Relaxed structures from a DFT study of HCl adsorbed on Si-terminated ZrSi2(021) (axes c < a < b)

They can include metastable forms and reference structures, such as a clean host or a free molecule. Learned potentials proposed many of the starting structures, and made any amorphous part.

A slab (ClHSi36Zr18), relaxed in rev-vdW-DF2 with the first 30 atoms held:
56
Lattice="9.9472 0 0 -3.7619 9.2084 0 0 0 25" pbc="T T F"
Si 2.498 0.55 6
Si 4.559 3.619 6
Si 6.621 6.689 6
Si 7.399 1.712 6.352
Si -0.487 4.781 6.352
Si 1.575 7.851 6.352
Zr 9.669 0.187 7.045
Zr 1.783 3.256 7.045
Zr 3.845 6.326 7.045
Zr 4.782 1.242 7.301
Zr 6.844 4.311 7.301
Zr -1.041 7.381 7.301
Si -0.833 2.787 7.994
Si 1.229 5.856 7.994
Si 3.291 8.926 7.994
Si 2.007 0.879 8.345
Si 4.068 3.949 8.345
Si 6.13 7.018 8.345
Si 5.917 2.707 9.291
Si -1.969 5.777 9.291
Si 0.093 8.846 9.291
Si 8.756 0.8 9.642
Si 0.871 3.869 9.642
Si 2.932 6.939 9.642
Zr 3.141 2.345 10.335
Zr 5.202 5.414 10.335
Zr -2.683 8.484 10.335
Zr 6.14 0.33 10.591
Zr 8.202 3.4 10.591
Zr 0.316 6.469 10.591
Si 0.507 1.887 11.316
Si 2.577 4.963 11.278
Si 4.628 8.016 11.278
Si 5.423 3.054 11.639
Si -2.476 6.102 11.639
Si -0.392 9.172 11.623
Si 7.264 1.827 12.595
Si -0.644 4.862 12.595
Si 1.428 7.949 12.578
Si 4.334 5.997 13.007
Si 2.26 2.94 13.064
Si -3.567 9.073 13.064
Zr 4.604 1.386 13.556
Zr 6.643 4.447 13.626
Zr -1.242 7.491 13.556
Zr 1.676 5.566 13.878
Zr 3.728 8.622 13.879
Zr -0.394 2.491 14.151
Si 2.006 0.88 14.398
Si 3.907 4.08 14.543
Si 5.948 7.118 14.544
Si 6.952 1.948 14.918
Si -0.874 5.105 14.918
Si 1.171 8.122 14.907
H 1.958 0.91 15.891
Cl -0.102 2.293 16.56

A slab (ClHSi36Zr18), relaxed in rev-vdW-DF2 with the first 30 atoms held:
56
Lattice="9.9472 0 0 -3.7619 9.2084 0 0 0 25" pbc="T T F"
Si 2.498 0.55 6
Si 4.559 3.619 6
Si 6.621 6.689 6
Si 7.399 1.712 6.352
Si -0.487 4.781 6.352
Si 1.575 7.851 6.352
Zr 9.669 0.187 7.045
Zr 1.783 3.256 7.045
Zr 3.845 6.326 7.045
Zr 4.782 1.242 7.301
Zr 6.844 4.311 7.301
Zr -1.041 7.381 7.301
Si -0.833 2.787 7.994
Si 1.229 5.856 7.994
Si 3.291 8.926 7.994
Si 2.007 0.879 8.345
Si 4.068 3.949 8.345
Si 6.13 7.018 8.345
Si 5.917 2.707 9.291
Si -1.969 5.777 9.291
Si 0.093 8.846 9.291
Si 8.756 0.8 9.642
Si 0.871 3.869 9.642
Si 2.932 6.939 9.642
Zr 3.141 2.345 10.335
Zr 5.202 5.414 10.335
Zr -2.683 8.484 10.335
Zr 6.14 0.33 10.591
Zr 8.202 3.4 10.591
Zr 0.316 6.469 10.591
Si 0.502 1.89 11.273
Si 2.583 4.97 11.276
Si 4.624 8.007 11.277
Si 5.434 3.047 11.645
Si -2.467 6.095 11.645
Si -0.385 9.167 11.622
Si 7.296 1.83 12.606
Si -0.635 4.831 12.606
Si 1.43 7.948 12.579
Si 2.246 2.954 13.009
Si 4.339 5.994 13.027
Si -3.585 9.082 13.009
Zr 4.594 1.392 13.574
Zr 6.652 4.44 13.635
Zr -1.251 7.499 13.574
Zr 1.677 5.565 13.872
Zr 3.73 8.621 13.872
Si 1.996 0.887 14.299
Zr -0.363 2.471 14.336
Si 3.882 4.049 14.538
Si 5.968 7.153 14.538
Si 6.955 1.951 14.922
Si -0.875 5.101 14.923
Si 1.187 8.112 14.916
H 1.373 1.306 15.609
Cl -0.344 2.459 16.784

A slab (ClHSi36Zr18), relaxed in rev-vdW-DF2 with the first 30 atoms held:
56
Lattice="9.9472 0 0 -3.7619 9.2084 0 0 0 25" pbc="T T F"
Si 2.498 0.55 6
Si 4.559 3.619 6
Si 6.621 6.689 6
Si 7.399 1.712 6.352
Si -0.487 4.781 6.352
Si 1.575 7.851 6.352
Zr 9.669 0.187 7.045
Zr 1.783 3.256 7.045
Zr 3.845 6.326 7.045
Zr 4.782 1.242 7.301
Zr 6.844 4.311 7.301
Zr -1.041 7.381 7.301
Si -0.833 2.787 7.994
Si 1.229 5.856 7.994
Si 3.291 8.926 7.994
Si 2.007 0.879 8.345
Si 4.068 3.949 8.345
Si 6.13 7.018 8.345
Si 5.917 2.707 9.291
Si -1.969 5.777 9.291
Si 0.093 8.846 9.291
Si 8.756 0.8 9.642
Si 0.871 3.869 9.642
Si 2.932 6.939 9.642
Zr 3.141 2.345 10.335
Zr 5.202 5.414 10.335
Zr -2.683 8.484 10.335
Zr 6.14 0.33 10.591
Zr 8.202 3.4 10.591
Zr 0.316 6.469 10.591
Si 0.517 1.886 11.277
Si 2.573 4.947 11.277
Si 4.633 8.024 11.3
Si 5.399 3.046 11.659
Si -2.487 6.125 11.653
Si -0.416 9.197 11.658
Si 7.232 1.81 12.599
Si -0.661 4.898 12.585
Si 1.42 7.968 12.599
Si 2.268 2.93 13.019
Si 4.307 6.004 12.999
Si -3.567 9.089 12.999
Zr 4.571 1.383 13.649
Zr 6.62 4.463 13.618
Zr -1.266 7.53 13.617
Zr -0.391 2.498 13.862
Zr 1.662 5.555 13.861
Zr 3.742 8.623 13.981
Si 6.007 7.102 14.437
Si 1.808 1 14.54
Si 3.881 4.086 14.539
Si 7.019 2.008 14.925
Si -0.864 5.034 14.922
Si 1.157 8.089 14.926
Cl 4.205 8.309 16.805
H 3.245 8.953 17.429

A slab (ClHSi36Zr18), relaxed in rev-vdW-DF2 with the first 30 atoms held:
56
Lattice="9.9472 0 0 -3.7619 9.2084 0 0 0 25" pbc="T T F"
Si 2.498 0.55 6
Si 4.559 3.619 6
Si 6.621 6.689 6
Si 7.399 1.712 6.352
Si -0.487 4.781 6.352
Si 1.575 7.851 6.352
Zr 9.669 0.187 7.045
Zr 1.783 3.256 7.045
Zr 3.845 6.326 7.045
Zr 4.782 1.242 7.301
Zr 6.844 4.311 7.301
Zr -1.041 7.381 7.301
Si -0.833 2.787 7.994
Si 1.229 5.856 7.994
Si 3.291 8.926 7.994
Si 2.007 0.879 8.345
Si 4.068 3.949 8.345
Si 6.13 7.018 8.345
Si 5.917 2.707 9.291
Si -1.969 5.777 9.291
Si 0.093 8.846 9.291
Si 8.756 0.8 9.642
Si 0.871 3.869 9.642
Si 2.932 6.939 9.642
Zr 3.141 2.345 10.335
Zr 5.202 5.414 10.335
Zr -2.683 8.484 10.335
Zr 6.14 0.33 10.591
Zr 8.202 3.4 10.591
Zr 0.316 6.469 10.591
Si 0.505 1.887 11.249
Si 2.58 4.979 11.267
Si 4.648 8.024 11.298
Si 5.413 3.05 11.649
Si -2.47 6.13 11.664
Si -0.413 9.172 11.664
Si 7.239 1.813 12.581
Si -0.665 4.902 12.59
Si 1.398 7.966 12.603
Si 4.226 5.969 12.928
Si 2.27 3.008 12.951
Si -3.58 9.055 12.993
Zr 4.579 1.411 13.645
Zr 6.595 4.464 13.628
Zr -1.272 7.521 13.732
Zr -0.393 2.49 13.813
Zr 1.639 5.566 13.881
Zr 3.73 8.624 13.872
Si 1.917 1.053 14.319
Si 3.89 4.113 14.54
Si 5.945 7.098 14.533
Si 7.032 1.959 14.915
Si -0.885 4.976 14.931
Si 1.22 8.113 14.948
H 1.006 1.661 15.435
Cl -2.497 7.822 16.15

A slab (ClHSi36Zr18), relaxed in rev-vdW-DF2 with the first 30 atoms held:
56
Lattice="9.9472 0 0 -3.7619 9.2084 0 0 0 25" pbc="T T F"
Si 2.498 0.55 6
Si 4.559 3.619 6
Si 6.621 6.689 6
Si 7.399 1.712 6.352
Si -0.487 4.781 6.352
Si 1.575 7.851 6.352
Zr 9.669 0.187 7.045
Zr 1.783 3.256 7.045
Zr 3.845 6.326 7.045
Zr 4.782 1.242 7.301
Zr 6.844 4.311 7.301
Zr -1.041 7.381 7.301
Si -0.833 2.787 7.994
Si 1.229 5.856 7.994
Si 3.291 8.926 7.994
Si 2.007 0.879 8.345
Si 4.068 3.949 8.345
Si 6.13 7.018 8.345
Si 5.917 2.707 9.291
Si -1.969 5.777 9.291
Si 0.093 8.846 9.291
Si 8.756 0.8 9.642
Si 0.871 3.869 9.642
Si 2.932 6.939 9.642
Zr 3.141 2.345 10.335
Zr 5.202 5.414 10.335
Zr -2.683 8.484 10.335
Zr 6.14 0.33 10.591
Zr 8.202 3.4 10.591
Zr 0.316 6.469 10.591
Si 0.504 1.877 11.278
Si 2.569 4.956 11.316
Si 4.638 8.032 11.278
Si 5.431 3.033 11.623
Si -2.462 6.123 11.639
Si -0.415 9.172 11.639
Si 7.251 1.811 12.578
Si -0.622 4.897 12.595
Si 1.417 7.932 12.595
Si -3.551 9.067 13.007
Si 2.257 2.935 13.063
Si 4.322 6.009 13.063
Zr 4.582 1.353 13.556
Zr 6.666 4.455 13.556
Zr -1.243 7.516 13.626
Zr -0.395 2.483 13.878
Zr 3.737 8.635 13.878
Zr 1.669 5.561 14.151
Si 4.067 3.95 14.399
Si 1.824 0.979 14.543
Si 5.969 7.15 14.543
Si 6.995 1.983 14.907
Si -0.933 5.017 14.918
Si 1.188 8.175 14.918
H 4.024 3.978 15.894
Cl 1.964 5.363 16.559
